Relaxed structures from a DFT study of gaseous P(OH)2; name: dihydroxophosphorus

They can include metastable forms and fragments. An ion may have rearranged or come apart. Learned potentials proposed many of the starting structures.

The neutral form of P(OH)2 (2 H, 2 O and 1 P atoms, doublet), relaxed in ωB97X-D3(BJ):
5
pbc="F F F"
P 0.739 -0.643 0.102
O -0.16 0.175 -1.019
H 0.358 0.4 -1.799
O -0.231 -0.386 1.382
H -0.706 0.453 1.335

The cation of P(OH)2 (2 H, 2 O and 1 P atoms, charge +1, singlet), relaxed in ωB97X-D3(BJ):
5
pbc="F F F"
P 0.792 -0.438 0.118
O -0.054 0.243 -0.993
H 0.272 0.276 -1.91
O -0.072 -0.266 1.376
H -0.937 0.184 1.409

The anion of P(OH)2 (2 H, 2 O and 1 P atoms, charge -1, triplet), relaxed in ωB97X-D3(BJ):
5
pbc="F F F"
P 1.028 -1.481 1.319
O -0.636 0.871 -1.016
H -0.278 0.156 -1.549
O 0.252 -0.146 1.35
H -0.365 0.599 -0.104
